Relaxed point defects in Cu2CdSiSe2S2 (C2)

Each is one defect in a periodic cell, named by the atoms that it adds and removes. Nearby atoms may have rearranged, and its site needn't be the most stable one. Unless it was free, the lattice is the bulk crystal's, which may come from another functional.

Si in place of one S atom (Cd6Cu12S11Se12Si7, charge -1, atomic moments summing to 0.6 μB), relaxed in r2SCAN:
48
Lattice="3.3965 -8.3824 4.9683 3.3965 8.3824 4.9683 -5.0858 0 9.979" pbc="T T T"
Si 0.67 1.281 2.096
Cu 1.091 -2.764 3.562
Cu 1.247 2.876 3.631
Se -0.664 -1.255 4.267
Cd 3.312 -0.022 4.917
Cd 3.397 5.638 5.015
Cd 3.377 -5.717 5.138
Se 1.398 -3.94 5.671
Se 1.409 1.617 5.72
Cu -0.298 -0.045 6.328
S 3.842 -1.526 6.954
S -2.083 1.261 6.991
S 3.865 4.059 6.982
Si 2.145 -8.251 7.445
Si 2.099 -2.692 7.433
Si 2.129 2.89 7.485
S 0.384 -1.498 7.961
S 0.371 4.037 7.952
Cu 4.552 -0.06 8.545
Cu -1.419 -2.772 8.589
Cu -1.446 2.779 8.565
Se 2.804 -4.012 9.191
Se 2.882 1.609 9.228
Se -3.112 -1.155 9.26
Cd 0.832 -5.654 9.899
Cd 0.942 -0.017 9.976
Cd 0.814 5.537 9.986
Se -1.11 -4.016 10.668
Se 4.778 -1.224 10.668
Se -1.011 1.628 10.665
Cu 3.117 -2.857 11.322
Cu 3.158 2.789 11.349
Cu -2.661 0.002 11.367
S 1.33 -1.567 11.976
S 1.36 4.06 12.004
Si -0.444 -8.268 12.441
Si -0.397 -2.756 12.454
Si -0.388 2.91 12.46
S -2.132 -1.583 12.907
S 3.705 1.222 12.896
S -2.082 4.141 12.928
Cu 1.925 -0.034 13.548
Se 0.241 -4.036 14.211
Se 0.226 1.584 14.218
Se 2.259 -1.203 15.659
Cu 0.539 -2.815 16.285
Cu 0.566 2.775 16.312
S 1.221 1.266 17.87

Si in place of one Se atom (Cd6Cu12S12Se11Si7, charge -2), loosely relaxed in r2SCAN:
48
Lattice="3.3965 -8.3824 4.9683 3.3965 8.3824 4.9683 -5.0858 0 9.979" pbc="T T T"
S 0.52 1.245 1.979
Cu 1.019 2.832 3.519
Cu 1.096 -2.819 3.572
Se -0.558 -1.156 4.23
Cd 3.172 5.515 4.898
Cd 3.346 -5.57 5.007
Cd 3.394 0.02 4.965
Se 1.427 -3.944 5.687
Se 1.419 1.599 5.705
Cu -0.325 0.01 6.362
S 3.871 -1.493 6.915
S -2.121 1.285 6.992
S 3.826 4.068 6.955
Si 2.121 -8.229 7.437
Si 2.105 2.88 7.474
Si 2.185 -2.756 7.587
S 0.367 -1.519 7.89
S 0.386 4.054 8.017
Cu -1.386 -2.805 8.606
Cu 4.527 -0.083 8.571
Cu -1.422 2.752 8.589
Se -3.203 -1.278 9.237
Se 2.835 1.586 9.228
Si 3.082 -3.926 9.281
Cd 1.145 -5.338 9.902
Cd 0.904 -0.113 9.914
Cd 0.929 5.589 9.99
Se -1.135 -4.011 10.718
Se 4.731 -1.201 10.735
Se -1.056 1.534 10.671
Cu 2.975 -2.936 11.304
Cu -2.804 -0.073 11.305
Cu 3.216 2.755 11.34
S 1.298 -1.527 12.027
S 1.404 4.036 11.978
Si -0.452 -2.699 12.449
Si -0.354 2.88 12.409
Si -0.416 -8.283 12.465
S -2.13 3.984 12.844
S -2.182 -1.525 12.943
S 3.795 1.288 12.965
Cu 2.014 -0.007 13.578
Se 0.257 -4.006 14.204
Se 0.297 1.611 14.214
Se 2.305 -1.217 15.668
Cu 0.564 -2.813 16.314
Cu 0.558 2.773 16.361
S 1.222 1.247 17.928

Si in place of one Se atom (Cd6Cu12S12Se11Si7, charge -1, atomic moments summing to 0.6 μB), relaxed in r2SCAN:
48
Lattice="3.3965 -8.3824 4.9683 3.3965 8.3824 4.9683 -5.0858 0 9.979" pbc="T T T"
S 0.48 1.309 2.036
Cu 1.114 -2.826 3.576
Cu 1.151 2.825 3.643
Se -0.555 -1.174 4.237
Cd 3.273 5.549 4.926
Cd 3.372 -5.589 4.962
Se 1.436 -3.978 5.683
Se 1.417 1.573 5.726
Cu -0.336 -0.013 6.372
S 3.855 -1.491 6.92
S -2.119 1.281 6.988
S 3.841 4.055 6.959
Si 2.107 -8.23 7.475
Si 2.168 -2.753 7.532
Si 2.125 2.874 7.479
S 0.365 -1.542 7.9
S 0.394 4.035 8.007
Cu -1.405 -2.819 8.595
Cu 4.527 -0.073 8.559
Cu -1.431 2.757 8.581
Se -3.164 -1.235 9.25
Se 2.84 1.583 9.235
Si 3.034 -3.957 9.28
Cd 0.866 -0.065 9.896
Cd 1.07 -5.348 9.951
Cd 0.902 5.601 9.985
Se -1.163 -4.015 10.708
Se 4.774 -1.189 10.713
Se -1.091 1.553 10.671
Cu 3.08 -2.915 11.34
Cu -2.86 -0.015 11.337
Cu 3.19 2.755 11.35
S 1.309 -1.553 11.959
S 1.38 4.04 11.962
Si -0.457 -2.701 12.43
Si -0.363 2.874 12.408
Si -0.419 -8.288 12.453
S -2.183 -1.517 12.923
S -2.11 4.031 12.863
S 3.779 1.291 12.977
Cu 2.011 -0.048 13.537
Se 0.263 -3.992 14.191
Se 0.307 1.588 14.19
Cd -1.68 0.01 14.924
Se 2.283 -1.221 15.666
Cu 0.531 -2.808 16.309
Cu 0.55 2.743 16.336
S 1.221 1.239 17.911

Si in place of one Cu atom (Cd6Cu11S12Se12Si7, charge +3), loosely relaxed in r2SCAN:
48
Lattice="3.3965 -8.3824 4.9683 3.3965 8.3824 4.9683 -5.0858 0 9.979" pbc="T T T"
S 0.606 1.209 1.978
Cu 1.106 -2.759 3.559
Cu 1.195 2.763 3.571
Se -0.566 -1.2 4.277
Cd 3.369 0.093 5.101
Cd 3.294 5.46 5.053
Se 1.431 -3.996 5.644
Se 1.354 1.622 5.717
Cu -0.294 -0.027 6.391
S 3.853 -1.522 6.976
S -2.059 1.282 7.035
S 3.866 4.014 7.024
Si 2.125 -2.722 7.423
Si 2.08 2.892 7.489
S 0.339 -1.601 7.892
S 0.34 4.064 7.976
Cu -1.375 -2.914 8.631
Cu 4.457 -0.015 8.563
Cu -1.499 2.833 8.567
Se 2.854 -4.021 9.172
Se 2.787 1.604 9.245
Se -3.121 -1.21 9.319
Cd 0.951 -0.127 9.842
Cd 0.902 -5.602 9.948
Cd 0.847 5.569 9.969
Se 4.813 -1.223 10.64
Se -1.125 -4.049 10.723
Se -1.133 1.546 10.683
Cu 3.121 -2.865 11.305
Si -2.772 0.013 11.272
Cu 3.132 2.783 11.33
S 1.375 -1.494 11.944
S 1.315 4.021 11.979
Si -0.439 -8.185 12.431
Si -0.334 -2.688 12.361
Si 5.494 -0.012 12.43
Si -0.405 2.909 12.575
S -2.205 -1.425 12.845
S 3.85 1.273 12.88
S -2.152 4.077 12.922
Cu 2.073 -0.021 13.557
Se 0.278 -3.864 14.226
Se 0.311 1.546 14.243
Cd -1.677 -5.499 14.855
Se 2.312 -1.18 15.714
Cu 0.59 -2.751 16.366
Cu 0.548 2.716 16.363
S 1.2 1.25 17.967

Si in place of one Cu atom (Cd6Cu11S12Se12Si7, charge +2, atomic moments summing to 0.7 μB), relaxed in r2SCAN:
48
Lattice="3.3965 -8.3824 4.9683 3.3965 8.3824 4.9683 -5.0858 0 9.979" pbc="T T T"
S 0.381 1.433 1.979
Cu 1.121 -2.78 3.565
Cu 1.151 2.798 3.611
Se -0.543 -1.158 4.225
Cd 3.355 5.533 5.034
Cd 3.394 0.028 5.069
Se 1.376 -3.972 5.681
Se 1.402 1.602 5.709
Cu -0.274 -0.037 6.361
S 3.881 -1.55 6.988
S -2.053 1.258 6.982
S 3.879 4.03 7.007
Si 2.126 -2.706 7.445
Si 2.082 -8.284 7.452
Si 2.113 2.888 7.472
S 0.36 -1.561 7.917
S 0.376 4.055 7.961
Cu -1.412 2.753 8.543
Cu -1.352 -2.909 8.61
Cu 4.483 -0.02 8.556
Se 2.832 -3.982 9.217
Se -3.083 -1.216 9.237
Se 2.802 1.592 9.233
Cd 0.879 -5.595 9.929
Cd 0.93 -0.107 9.912
Cd 0.888 5.594 9.943
Se -1.111 -4.038 10.729
Se 4.826 -1.189 10.656
Se -1.136 1.547 10.686
Cu 3.141 -2.831 11.335
Cu 3.096 2.777 11.324
Si -2.884 0.006 11.36
S 1.369 -1.528 11.98
S 1.293 4.035 11.968
Si -0.421 -8.227 12.409
Si -0.316 -2.749 12.441
Si -0.429 2.901 12.537
S 3.762 1.273 12.896
S -2.16 4.074 12.95
S -2.083 -1.585 12.991
Cu 2.008 -0.032 13.566
Se 0.349 -3.998 14.235
Se 0.289 1.566 14.23
Cd -1.752 -5.461 14.798
Se 2.302 -1.207 15.681
Cu 0.598 -2.806 16.338
Cu 0.563 2.733 16.344
S 1.216 1.237 17.917

Si in place of one Cd atom (Cd5Cu12S12Se12Si7, charge +2), relaxed in r2SCAN:
48
Lattice="3.3965 -8.3824 4.9683 3.3965 8.3824 4.9683 -5.0858 0 9.979" pbc="T T T"
S 0.429 1.431 1.775
Cu 1.129 2.774 3.503
Cu 1.075 -2.838 3.583
Se -0.561 -1.114 4.171
Si 3.364 -5.622 4.967
Cd 3.37 0.047 4.961
Cd 3.366 5.562 4.961
Se 1.572 -4.179 5.575
Se 1.352 1.61 5.651
Cu -0.301 -0.03 6.35
S 3.902 -1.512 6.955
S -2.078 1.273 7.028
S 3.78 4.048 6.981
Si 2.206 -2.72 7.448
Si 2.025 2.894 7.442
S 0.397 -1.632 7.825
S 0.292 4.076 7.965
Cu -1.403 -2.849 8.58
Cu 4.519 0.053 8.55
Cu -1.45 2.743 8.659
Se 2.821 -4.023 9.206
Se 2.721 1.551 9.173
Se -3.111 -1.219 9.279
Cd 0.824 -5.622 9.949
Cd 0.827 -0.151 9.948
Cd 0.822 5.659 9.942
Se 4.754 -1.22 10.615
Se -1.177 -4.032 10.696
Se -1.067 1.541 10.726
Cu 3.082 2.754 11.244
Cu 3.031 -2.843 11.321
Cu -2.853 0.032 11.346
S 1.346 4.084 11.927
S 1.247 -1.618 12.081
Si 5.434 0.116 12.326
Si -0.55 -2.724 12.446
Si -0.387 -8.268 12.534
Si -0.376 2.891 12.451
S -2.239 -1.515 12.948
S 3.729 1.276 12.867
S -2.129 4.044 12.923
Cu 1.951 -0.022 13.556
Se 0.296 1.613 14.245
Se 0.07 -4.183 14.323
Se 2.21 -1.122 15.73
Cu 0.577 -2.85 16.319
Cu 0.512 2.762 16.398
S 1.232 1.437 18.127

Si in place of one Cd atom (Cd5Cu12S12Se12Si7, charge +1, atomic moments summing to 0.6 μB), relaxed in r2SCAN:
48
Lattice="3.3965 -8.3824 4.9683 3.3965 8.3824 4.9683 -5.0858 0 9.979" pbc="T T T"
S 0.372 1.262 1.958
Cu 1.101 2.755 3.519
Cu 1.118 -2.871 3.612
Se -0.606 -1.243 4.258
Cd 3.357 5.561 4.944
Cd 3.363 0.015 4.96
Se 1.618 -4.194 5.603
Se 1.367 1.604 5.669
Cu -0.311 -0.026 6.349
S 3.879 -1.514 6.975
S -2.094 1.273 7.016
S 3.805 4.054 6.97
Si 2.181 -2.74 7.433
Si 2.052 2.902 7.442
S 0.385 -1.629 7.83
S 0.308 4.073 7.941
Cu -1.423 -2.847 8.553
Cu 4.521 0.037 8.563
Cu -1.485 2.794 8.602
Se 2.81 -4.018 9.21
Se -3.128 -1.214 9.25
Se 2.752 1.584 9.187
Cd 0.795 -0.051 9.873
Cd 0.815 -5.604 9.951
Cd 0.763 5.592 9.98
Se 4.772 -1.219 10.648
Se -1.166 -3.997 10.678
Se -1.142 1.575 10.689
Cu 3.052 -2.816 11.32
Cu -2.893 0.005 11.347
Cu 3.146 2.741 11.293
S 1.334 4.031 11.939
S 1.276 -1.506 11.954
Si -0.488 -2.641 12.392
Si 5.441 0.036 12.435
Si -0.422 2.879 12.442
Si -0.431 -8.244 12.518
S -2.231 -1.507 12.928
S 3.735 1.237 12.918
S -2.174 4.047 12.9
Cu 1.928 -0.019 13.552
Se 0.162 -3.988 14.174
Se 0.262 1.618 14.243
Si -1.515 -5.64 15.029
Se 2.199 -1.123 15.717
Cu 0.547 -2.839 16.281
Cu 0.55 2.768 16.408
S 1.235 1.41 18.107

Cd in place of one Cu atom (Cd13Cu23S24Se24Si12, charge +1), relaxed in r2SCAN:
96
Lattice="0.8536 8.3824 9.9578 -0.8536 8.3824 -9.9578 -11.8787 5.5883 0.0423" pbc="T T T"
Cd -10.446 13.97 -8.595
Cu -4.539 11.156 -8.543
S -6.316 12.432 -7.887
S -12.418 15.381 -7.872
Si -2.195 8.474 -7.448
Si -8.021 11.22 -7.411
S -3.929 9.631 -6.968
S -9.763 12.342 -6.781
Cu -5.685 8.321 -6.319
Cu -11.644 11.123 -6.293
Se -1.429 7.197 -5.708
Se -7.352 9.946 -5.642
Cd -3.411 11.163 -4.969
Cd -9.28 13.997 -4.82
Se -5.362 7.156 -4.211
Se -11.307 9.958 -4.191
Se -5.368 12.782 -4.236
Se -11.303 15.565 -4.215
Cu -1.132 8.369 -3.58
Cu -7.05 11.171 -3.55
Cu -1.146 13.965 -3.581
Cu -7.054 16.745 -3.56
S -2.921 9.64 -2.965
S -8.858 18.003 -2.95
S -2.922 4.047 -2.944
S -8.876 6.829 -2.935
S -8.838 12.418 -2.882
S -2.931 15.231 -2.948
Si -4.659 8.473 -2.472
Si -4.673 14.064 -2.47
Si -10.609 16.854 -2.452
Si -10.605 11.269 -2.446
S -0.494 12.419 -2.051
S -0.469 6.849 -2.023
S -6.397 9.652 -1.999
S -6.419 15.228 -1.993
Cu -8.233 8.419 -1.457
Cu -2.257 5.576 -1.406
Cu -2.285 11.156 -1.401
Cu -8.199 13.962 -1.328
Se -3.928 7.212 -0.705
Se -9.919 9.978 -0.682
Se -3.966 12.776 -0.712
Se -9.911 15.572 -0.688
Cd -0.084 2.854 -0.097
Cd -5.811 5.511 -0.003
Cd -0.007 8.369 -0.004
Cd -5.926 11.164 0.026
Cd -0.116 13.861 0.009
Cd -5.944 16.729 0.024
Se -2.02 4.415 0.739
Se -7.719 7.284 0.667
Se -1.967 9.993 0.725
Se -1.99 15.58 0.724
Se -7.904 12.763 0.765
Se -7.907 18.356 0.775
Cu -3.661 8.391 1.421
Cu -9.607 11.164 1.435
Cu -3.686 13.955 1.405
Cu -9.618 16.746 1.432
S -11.405 12.429 2.044
S -5.473 15.222 2.045
S -5.437 9.676 2.064
S -11.405 18.015 2.071
Si -1.276 5.693 2.493
Si -7.171 8.512 2.544
Si -1.28 11.265 2.5
Si -7.217 14.057 2.524
S -3.012 6.865 2.971
S -8.946 9.639 2.988
S -3.009 12.453 2.972
S -8.968 15.222 2.988
Cu -4.773 5.579 3.608
Cu -4.785 11.193 3.633
Cu -10.771 13.962 3.595
Cu -10.745 8.427 3.674
Se -0.598 4.408 4.263
Se -6.488 7.183 4.275
Se -0.58 9.977 4.255
Se -6.518 12.771 4.287
Cd -2.542 8.362 4.995
Cd -8.484 11.159 5.012
Cd -2.529 13.946 4.997
Cd -8.496 16.73 4.999
Se -4.506 9.976 5.724
Se -10.475 12.764 5.7
Cu -0.295 11.157 6.369
Cu -6.225 13.949 6.399
Si -9.785 14.062 7.446
Si -3.81 11.258 7.484
S 0.356 9.624 7.923
S -5.559 12.427 7.956
Cu -1.447 8.377 8.555
Cu -7.281 11.088 8.579
Se -9.13 12.612 9.115
Se -3.129 9.979 9.256

Cu in place of one Cd atom (Cd11Cu25S24Se24Si12, charge -1), relaxed in r2SCAN:
96
Lattice="0.8536 8.3824 9.9578 -0.8536 8.3824 -9.9578 -11.8787 5.5883 0.0423" pbc="T T T"
Cu -4.467 11.216 -8.588
Cu -10.518 13.997 -8.517
S -12.3 15.341 -8.041
S -6.303 12.427 -7.928
Si -2.086 8.542 -7.517
Si -8.062 11.281 -7.446
S -3.871 9.658 -7.014
S -9.805 12.459 -6.974
Cu -5.643 8.371 -6.363
Cu -11.588 11.173 -6.32
Se -1.407 7.228 -5.739
Se -7.372 9.973 -5.687
Cd -3.354 5.605 -4.965
Cd -3.382 11.154 -4.994
Cd -9.337 13.92 -4.911
Se -5.362 7.182 -4.236
Se -11.317 9.977 -4.212
Se -5.357 12.767 -4.234
Se -11.301 15.571 -4.234
Cu -1.124 8.368 -3.592
Cu -7.073 11.155 -3.562
Cu -1.141 13.962 -3.589
Cu -7.076 16.748 -3.566
S -2.927 4.058 -2.954
S -2.925 9.642 -2.954
S -8.863 6.861 -2.907
S -8.874 12.397 -2.897
S -2.926 15.247 -2.94
S -8.871 18.029 -2.939
Si -4.67 8.472 -2.467
Si -4.668 14.071 -2.475
Si -10.614 16.857 -2.464
Si -10.621 11.212 -2.395
S -0.483 6.842 -2.026
S -6.423 9.634 -1.988
S -0.477 12.441 -2.019
S -6.426 15.223 -1.995
Cu -2.271 11.161 -1.385
Cu -8.22 13.941 -1.355
Cu -2.233 5.521 -1.331
Cu -8.261 8.418 -1.334
Se -3.953 7.166 -0.72
Se -10.08 9.86 -0.651
Se -3.978 12.774 -0.708
Se -9.925 15.564 -0.695
Cd -5.936 5.572 0.023
Cu -11.874 8.277 0.038
Cd -0.002 8.329 0
Cd -5.95 11.15 0.023
Cd -0.001 13.973 0
Cd -5.937 16.756 0.015
Se -1.792 4.27 0.692
Se -1.957 9.977 0.737
Se -1.972 15.571 0.729
Se -7.902 7.187 0.763
Se -7.924 12.756 0.759
Se -7.914 18.365 0.751
Cu -3.668 8.359 1.394
Cu -9.645 11.113 1.371
Cu -3.667 13.963 1.412
Cu -9.619 16.75 1.425
S -5.457 9.636 2.044
S -5.474 15.228 2.036
S -11.396 12.429 2.068
S -11.406 18.034 2.068
Si -1.259 5.624 2.436
Si -7.212 8.473 2.526
Si -1.269 11.271 2.506
Si -7.222 14.06 2.514
S -3.002 6.815 2.934
S -8.951 9.648 2.994
S -3.011 12.447 2.982
S -8.965 15.232 2.996
Cu -4.797 5.564 3.596
Cu -10.764 8.358 3.573
Cu -4.811 11.17 3.604
Cu -10.766 13.956 3.634
Se -0.569 4.392 4.259
Se -6.517 7.165 4.284
Se -0.583 9.986 4.278
Se -6.528 12.771 4.279
Cd -2.541 8.331 4.954
Cd -8.531 11.186 5.01
Cd -8.498 16.75 5.033
Se -4.505 9.965 5.711
Se -10.476 12.815 5.78
Cu -0.267 11.138 6.433
Cu -6.234 13.962 6.397
Si -3.813 11.269 7.474
Si -9.793 14.128 7.559
S -5.564 12.436 7.954
S 0.419 9.745 8.088
Cu -1.361 8.397 8.567
Cu -7.371 11.173 8.583
Se -3.118 9.981 9.235
Se -9.056 12.783 9.278

One Cu vacancy (Cd12Cu23S24Se24Si12, charge -1), relaxed in r2SCAN:
95
Lattice="0.8536 8.3824 9.9578 -0.8536 8.3824 -9.9578 -11.8787 5.5883 0.0423" pbc="T T T"
Cu -4.533 11.163 -8.546
S -6.327 12.426 -7.914
S -12.244 15.188 -7.88
Si -2.115 8.518 -7.459
Si -8.085 11.269 -7.413
S -3.9 9.636 -6.973
S -9.798 12.442 -7.04
Cu -5.671 8.341 -6.334
Cu -11.555 11.177 -6.347
Se -1.419 7.185 -5.707
Se -7.36 9.954 -5.668
Cd -3.372 5.58 -4.965
Cd -3.395 11.15 -4.973
Cd -9.361 13.923 -5.038
Se -5.355 7.173 -4.218
Se -11.312 9.988 -4.221
Se -5.362 12.774 -4.236
Se -11.292 15.58 -4.215
Cu -1.12 8.369 -3.596
Cu -7.078 11.164 -3.563
Cu -1.124 13.967 -3.573
Cu -7.086 16.759 -3.565
S -8.878 12.448 -2.951
S -2.92 4.055 -2.946
S -8.86 6.863 -2.936
S -2.915 9.64 -2.938
S -2.924 15.241 -2.946
S -8.861 18.043 -2.901
Si -4.665 8.474 -2.459
Si -10.61 11.269 -2.451
Si -4.669 14.07 -2.475
Si -10.609 16.87 -2.451
S -0.483 6.847 -2.019
S -6.415 9.64 -1.995
S -0.461 12.462 -1.993
S -6.416 15.237 -1.999
Cu -2.273 5.57 -1.37
Cu -2.25 11.173 -1.383
Cu -8.217 13.958 -1.382
Cu -8.163 8.318 -1.302
Se -3.998 7.162 -0.702
Se -9.912 9.966 -0.705
Se -3.971 12.777 -0.712
Se -9.918 15.566 -0.691
Cd -0.003 8.362 -0.008
Cd -5.939 11.155 0.02
Cd -5.939 16.754 0.025
Cd -11.803 19.629 0.043
Cd -6.038 5.608 0.066
Cd -11.845 8.305 0.093
Se -1.951 4.375 0.737
Se -1.97 9.976 0.732
Se -7.912 12.774 0.745
Se -1.963 15.572 0.747
Se -8.006 7.16 0.822
Se -7.899 18.356 0.759
Cu -3.68 8.363 1.4
Cu -9.622 11.152 1.408
Cu -3.662 13.961 1.407
Cu -9.613 16.756 1.423
S -5.462 9.653 2.039
S -5.465 15.222 2.04
S -11.412 12.434 2.054
S -11.406 18.037 2.052
Si -1.279 5.677 2.496
Si -7.223 8.477 2.484
Si -1.266 11.282 2.484
Si -7.215 14.063 2.514
S -3.026 6.847 2.974
S -8.961 9.66 3.002
S -3.014 12.44 2.973
S -8.96 15.233 2.988
Cu -4.839 5.582 3.601
Cu -10.767 8.366 3.601
Cu -4.806 11.167 3.606
Cu -10.757 13.957 3.615
Se -0.58 9.983 4.248
Se -0.581 4.398 4.267
Se -6.533 7.203 4.279
Se -6.515 12.777 4.28
Cd -2.551 8.373 4.988
Cd -8.484 11.155 5.018
Cd -8.488 16.751 5.018
Se -4.514 9.989 5.733
Se -10.445 12.776 5.73
Cu -0.275 11.162 6.371
Cu -6.218 13.956 6.405
Si -3.819 11.285 7.499
Si -9.735 14.044 7.516
S 0.395 9.648 7.93
S -5.562 12.445 7.979
Cu -1.39 8.372 8.584
Cu -7.413 11.223 8.624
Se -3.108 9.979 9.247
Se -9.022 12.891 9.321
